Relaxed surfaces of In2Sc4O9 (P-3c1)

Miller indices refer to the conventional cell with roughly a = 5.4 Å, c = 14.4 Å. A slab's termination, or an adsorbate's site, needn't be the most stable one. Unless it was free, the lattice is the bulk crystal's, which may come from another functional.

A (0001) slab (4 In, 18 O and 8 Sc atoms), relaxed in r2SCAN:
30
Lattice="5.3885 0 0 -2.6943 4.6666 0 0 0 28.5495" pbc="T T F"
In 0 3.111 8.17
O 3.604 0.2 8.31
O 1.065 1.445 8.31
O 3.413 3.021 8.31
Sc 0 0 9.199
Sc 2.694 1.556 9.643
O -0.798 1.446 10.647
O 1.841 3.252 10.647
O -1.043 4.635 10.647
Sc 0 3.111 11.592
Sc 0 0 12.145
O 0.758 1.686 13.049
O -1.614 3.167 13.049
O 0.855 4.481 13.049
In 2.694 1.556 13.903
In 0 3.111 14.647
O 1.839 0.186 15.5
O 4.308 1.5 15.5
O 1.936 2.981 15.5
Sc 0 0 16.405
Sc 2.694 1.556 16.957
O 3.737 0.031 17.902
O 0.853 1.414 17.902
O 3.493 3.221 17.902
Sc 0 3.111 18.906
Sc 0 0 19.35
O -0.719 1.645 20.24
O 1.629 3.221 20.24
O -0.91 4.467 20.24
In 2.694 1.556 20.379

A (01-12) slab (12 In, 54 O and 24 Sc atoms), relaxed in r2SCAN:
90
Lattice="5.3885 0 0 0 17.12 0 0 0 25.1289" pbc="T T F"
O 0.824 2.055 7.49
O 1.87 10.615 7.49
O 1.855 4.893 7.6
O 0.89 7.707 7.589
O 0.839 13.453 7.6
O 1.804 16.267 7.589
In 2.593 1.092 7.874
Sc 0.174 3.935 7.922
Sc 2.566 6.77 7.924
In 0.102 9.652 7.874
Sc 2.52 12.495 7.922
Sc 0.129 15.33 7.924
O 3.814 8.368 8.517
O 4.269 16.928 8.517
O 3.785 2.725 8.559
O 4.328 5.542 8.595
O 4.298 11.285 8.559
O 3.755 14.102 8.595
In 5.363 1.381 9.444
Sc 2.769 4.293 9.42
Sc 5.37 7.117 9.445
In 2.72 9.941 9.444
Sc 5.314 12.853 9.42
Sc 2.713 15.677 9.445
O 0.86 3.528 9.808
O 1.92 6.391 9.841
O 1.835 12.088 9.808
O 0.775 14.951 9.841
O 1.911 0.614 9.906
O 0.783 9.174 9.906
O 4.546 1.619 11.397
O 3.479 4.516 11.353
O 4.569 7.342 11.371
O 3.537 10.179 11.397
O 4.603 13.076 11.353
O 3.513 15.902 11.371
In 0.003 3.677 11.737
Sc 2.7 6.533 11.741
In 2.691 12.237 11.737
Sc 5.383 15.093 11.741
Sc 2.691 0.786 11.762
Sc 0.003 9.346 11.762
O 1.599 2.338 12.56
O 1.095 5.295 12.569
O 1.619 8.096 12.564
O 1.095 10.898 12.56
O 1.599 13.855 12.569
O 1.076 16.656 12.564
Sc 5.383 1.099 13.388
In 2.691 3.955 13.392
Sc 0.003 6.846 13.367
Sc 2.7 9.659 13.388
In 0.003 12.515 13.392
Sc 2.691 15.406 13.367
O 3.537 6.013 13.732
O 4.546 14.573 13.732
O 3.513 0.291 13.758
O 4.603 3.116 13.776
O 4.569 8.851 13.758
O 3.479 11.676 13.776
O 0.783 7.018 15.223
O 1.911 15.578 15.223
O 0.775 1.241 15.288
O 1.835 4.104 15.321
O 1.92 9.801 15.288
O 0.86 12.664 15.321
Sc 2.713 0.515 15.684
Sc 5.314 3.339 15.709
In 2.72 6.251 15.685
Sc 5.37 9.075 15.684
Sc 2.769 11.899 15.709
In 5.363 14.811 15.685
O 3.755 2.091 16.534
O 4.328 10.651 16.534
O 4.298 4.907 16.57
O 3.814 7.824 16.612
O 3.785 13.467 16.57
O 4.269 16.384 16.612
Sc 0.129 0.862 17.205
Sc 2.52 3.697 17.207
Sc 2.566 9.422 17.205
Sc 0.174 12.257 17.207
In 0.102 6.54 17.255
In 2.593 15.1 17.255
O 0.839 2.74 17.529
O 0.89 8.486 17.54
O 1.855 11.3 17.529
O 1.804 17.046 17.54
O 1.87 5.578 17.639
O 0.824 14.138 17.639

A (01-13) slab (16 In, 72 O and 32 Sc atoms), relaxed in r2SCAN:
120
Lattice="5.3885 0 0 -2.6943 20.0494 0 0 0 29.617" pbc="T T F"
O 3.714 4.204 7.322
Sc -0.01 3.478 7.761
O 4.65 1.584 8.074
O 1.09 5.17 8.12
O 0.836 18.908 8.527
Sc 2.928 0.829 8.575
O 1.715 2.485 8.854
Sc 2.765 4.386 8.963
In 2.62 18.092 9.083
O 1.823 16.116 9.195
O 3.466 6.375 9.457
O -1.56 19.802 9.47
In 0.071 6.065 9.585
O 0.837 13.365 9.737
Sc 0.139 15.281 9.679
Sc 0.159 1.503 9.912
O 4.728 3.754 9.885
O -1.106 16.946 9.982
O 1.86 10.549 10.203
Sc 2.516 12.495 10.233
O 3.618 0.803 10.511
O -1.639 14.192 10.588
In 0.002 18.679 10.565
O 0.815 7.683 10.694
In 0.071 9.724 10.738
O -1.102 11.449 11.104
Sc 2.718 15.912 11.115
O 1.685 5.02 11.203
Sc 2.71 6.925 11.175
O 1.928 18.001 11.178
Sc -0.078 13.154 11.634
O 0.775 15.27 11.646
O 3.836 8.606 11.669
O 0.792 2.058 11.842
Sc -0.018 4.027 11.811
O 4.305 5.835 12.223
In 2.711 10.309 12.241
O 1.828 12.456 12.172
In 2.727 1.331 12.344
O -0.813 19.295 12.448
Sc 0.004 7.508 12.835
O 0.795 9.556 12.803
O 3.753 3.104 12.869
Sc 2.713 18.56 12.939
O -1.872 16.512 12.977
Sc 2.662 4.806 13.285
O 1.894 6.848 13.291
O 4.319 0.184 13.449
O -0.784 13.738 13.491
Sc -0.001 15.795 13.477
O 0.844 4.014 13.821
In 0.03 1.915 13.96
In 2.693 12.997 14.027
O 1.087 17.482 13.993
O 3.544 10.907 14.095
O 1.946 1.178 14.498
O 1.601 14.742 14.542
Sc 0.016 19.184 14.49
O -0.826 8.102 14.612
Sc 0.003 10.149 14.609
Sc 2.691 16.418 15.008
O -1.868 18.465 15.005
O 3.443 5.339 15.119
Sc 2.678 7.383 15.127
O 1.094 11.825 15.075
O -0.849 15.66 15.522
O 1.607 9.084 15.624
In 0.001 13.57 15.59
In -0.03 4.602 15.657
O 4.545 2.504 15.796
Sc 2.695 10.772 16.14
O 3.478 12.828 16.126
O 1.07 6.333 16.168
Sc 2.727 1.711 16.332
O 0.8 19.719 16.326
O -0.822 10.055 16.64
O 1.636 3.413 16.748
Sc -0.018 8.007 16.678
O 1.899 17.01 16.814
Sc 2.69 19.059 16.782
O 3.507 7.272 17.169
In 2.661 5.186 17.273
O 1.083 0.682 17.393
O 0.866 14.11 17.445
In -0.016 16.257 17.375
Sc 0.018 2.49 17.806
O 4.596 4.46 17.775
O -1.142 17.961 17.948
O 1.919 11.296 17.971
Sc 2.772 13.412 17.983
O 3.703 1.497 18.414
O 0.766 8.566 18.439
Sc -0.016 19.641 18.442
Sc -0.024 10.655 18.502
O -1.592 15.118 18.513
In 2.623 16.843 18.879
O 1.879 18.883 18.923
O -1.055 12.374 19.029
O 1.77 5.714 19.106
In 2.692 7.887 19.052
Sc 0.178 14.071 19.384
O 0.835 16.017 19.414
O 3.8 9.621 19.635
O 0.66 2.763 19.732
Sc -0.159 5.014 19.705
Sc 2.556 11.285 19.938
O 1.858 13.201 19.88
In 5.317 0.452 20.032
O 4.255 6.765 20.147
O 1.923 0.142 20.16
O 0.871 10.451 20.422
In 0.074 8.474 20.534
Sc 2.623 2.131 20.653
O 3.673 4.032 20.763
Sc 2.46 5.688 21.042
O 1.859 7.659 21.09
O 4.299 1.347 21.497
O 0.739 4.933 21.543
Sc 0.01 3.039 21.856
O 1.674 2.313 22.295

A (01-11) slab (12 In, 54 O and 24 Sc atoms), relaxed in r2SCAN:
90
Lattice="5.3885 0 0 -2.6943 15.0918 0 0 0 28.6611" pbc="T T F"
O -2.01 11.273 7.542
Sc -0.188 10.612 7.844
O 1.201 9.1 7.854
O -0.906 14.029 8.331
Sc 2.804 13.065 8.456
O 3.73 6.546 8.563
In 0.004 7.586 8.609
O 1.024 11.758 8.834
O 0.776 1.764 8.961
In 2.563 0.786 9.101
Sc 2.505 10.178 9.141
O -0.968 9.479 9.346
O 1.555 14.452 9.408
O 1.792 4.497 9.827
Sc 0.124 3.492 9.853
O -1.905 12.157 10.133
Sc -0.024 13.09 10.073
O 3.74 2.172 10.184
Sc 2.814 6.213 10.295
O 0.974 7.262 10.409
In -0.06 0.663 10.709
O 4.345 4.849 10.981
O -0.809 14.866 10.957
O 1.883 9.994 11.084
In -0.017 9.103 11.312
Sc 2.709 3.503 11.443
O 0.827 2.586 11.581
O 3.834 7.58 11.641
O 0.808 12.717 11.915
Sc 2.672 11.81 12.028
Sc 0.072 6.145 12.154
O 1.936 5.334 12.381
O -1.117 10.426 12.518
O 4.521 0.344 12.645
Sc -0.024 14.565 12.823
In 2.715 8.854 12.939
O 0.784 8.028 13.084
O -1.64 13.112 13.228
O 3.475 3.15 13.346
In -0.006 2.245 13.495
Sc -0.017 11.724 13.707
O 1.834 10.811 13.774
O 1.579 0.748 13.954
O -0.765 5.868 14.065
Sc 2.725 5.013 14.206
Sc 2.663 14.408 14.455
O 0.765 13.553 14.596
O 1.115 3.581 14.707
O 3.554 8.609 14.887
Sc 0.017 7.696 14.954
In 2.701 2.084 15.166
O 4.608 1.179 15.315
O 1.64 6.309 15.433
O -0.784 11.393 15.577
In 2.674 10.567 15.722
Sc 0.024 4.856 15.838
O 3.562 3.985 16.016
O 1.117 8.995 16.143
O -1.936 14.087 16.28
Sc -0.072 13.275 16.507
Sc 2.717 7.611 16.633
O -0.808 6.704 16.746
O 1.555 11.841 17.02
O 1.867 1.743 17.08
Sc -0.014 0.826 17.218
In 0.017 10.317 17.349
O 3.506 9.426 17.577
O 0.809 4.555 17.704
O 1.044 14.572 17.68
In 2.755 3.666 17.953
O -0.974 12.158 18.252
Sc 2.574 13.208 18.366
O 4.343 2.157 18.477
O 1.905 7.263 18.529
Sc 0.024 6.331 18.588
Sc 2.57 0.837 18.808
O -1.792 14.924 18.834
O 3.834 4.968 19.253
O 0.968 9.942 19.315
Sc 2.883 9.243 19.52
In 0.132 3.543 19.56
O 1.918 2.565 19.7
O -1.024 7.663 19.828
In -0.004 11.835 20.052
O 1.658 12.875 20.098
Sc 2.585 6.355 20.205
O 0.906 5.392 20.331
Sc 0.188 8.809 20.817
O -1.201 10.321 20.807
O 2.01 8.148 21.119
